Relaxed surfaces of Sn2NaK3S6 (C2/m)

Miller indices refer to the conventional cell with roughly a = 6.7 Å, b = 11.7 Å, c = 7.6 Å, beta = 107.5°. A slab's termination, or an adsorbate's site, needn't be the most stable one. Unless it was free, the lattice is the bulk crystal's, which may come from another functional.

A (10-1) slab (12 K, 4 Na, 24 S and 8 Sn atoms), relaxed in r2SCAN+rVV10:
48
Lattice="8.5392 0 0 0 11.7005 0 0 0 24.7304" pbc="T T F"
S 6.725 3.595 7.656
K 4.175 5.85 7.688
S 6.725 8.106 7.656
K 4.144 1.807 7.814
K 4.144 9.894 7.814
S 1.421 0 7.924
Na 8.451 5.85 8.006
S 6.669 0 8.073
Sn 8.331 1.936 8.42
S 1.775 3.649 8.382
S 1.775 8.051 8.382
Sn 8.331 9.764 8.42
K 6.036 4.022 10.745
K 6.036 7.679 10.745
S 0.089 5.85 10.84
S 3.505 5.85 10.838
S 8.421 2.079 10.884
Sn 1.801 3.909 10.935
Sn 1.801 7.792 10.935
S 8.421 9.622 10.884
Na 1.772 0 10.972
K 5.975 0 10.995
S 3.616 2.094 11.197
S 3.616 9.607 11.197
S 1.722 3.756 13.533
S 1.722 7.944 13.533
K 7.903 5.85 13.736
Sn 3.538 1.942 13.796
S 5.456 3.772 13.847
Na 3.567 5.85 13.758
S 5.456 7.929 13.847
Sn 3.538 9.759 13.796
S 1.834 0 13.893
S 5.25 0 13.89
K 7.841 1.828 13.985
K 7.841 9.872 13.985
S 3.564 2.201 16.349
Sn 5.547 3.914 16.31
Sn 5.547 7.787 16.31
S 3.564 9.5 16.349
Na 5.427 0 16.725
S 7.208 5.85 16.658
S 3.918 5.85 16.806
K 1.194 4.043 16.917
K 1.194 7.657 16.917
K 1.164 0 17.042
S 7.153 2.255 17.075
S 7.153 9.445 17.075

A (131) slab (12 K, 4 Na, 24 S and 8 Sn atoms), relaxed in r2SCAN+rVV10:
48
Lattice="9.3892 0 0 4.533 10.644 0 0 0 24.7437" pbc="T T F"
S 10.781 7.779 7.635
K 7.429 0.211 7.735
S 4.343 1.197 7.685
K 4.537 7.363 7.708
K 6.046 3.771 7.843
S 9.294 3.162 7.906
S 2.933 4.528 8.048
Na 8.254 9.12 8.078
Sn 2.198 2.095 8.428
Sn 9.995 5.596 8.371
S 7.497 6.385 8.382
S 5.61 10.377 8.399
K 11.259 8.366 10.74
K 5.195 1.23 10.775
S 9.829 5.678 10.828
S 2.19 1.936 10.893
Sn 7.337 6.593 10.946
S 4.991 7.648 10.866
S 8.124 9.068 10.942
Na 8.983 3.021 10.954
K 3.468 4.889 10.991
Sn 5.75 10.11 10.955
S 8.201 0.372 11.19
S 6.448 4.178 11.199
S 7.474 6.466 13.544
S 5.722 10.272 13.554
Sn 8.173 0.534 13.788
S 5.798 1.576 13.802
Sn 6.585 4.051 13.798
K 10.454 5.755 13.753
Na 4.939 7.623 13.79
S 8.931 2.996 13.878
S 4.093 4.966 13.916
S 11.732 8.708 13.851
K 2.663 2.278 14.004
K 8.727 9.414 13.969
S 8.312 0.267 16.344
Sn 11.724 8.549 16.316
S 6.425 4.259 16.362
Sn 3.927 5.048 16.373
Na 5.668 1.524 16.666
S 10.989 6.116 16.695
S 4.628 7.482 16.838
K 7.876 6.873 16.901
K 9.385 3.281 17.036
K 6.493 10.433 17.009
S 3.142 2.865 17.108
S 9.579 9.447 17.059
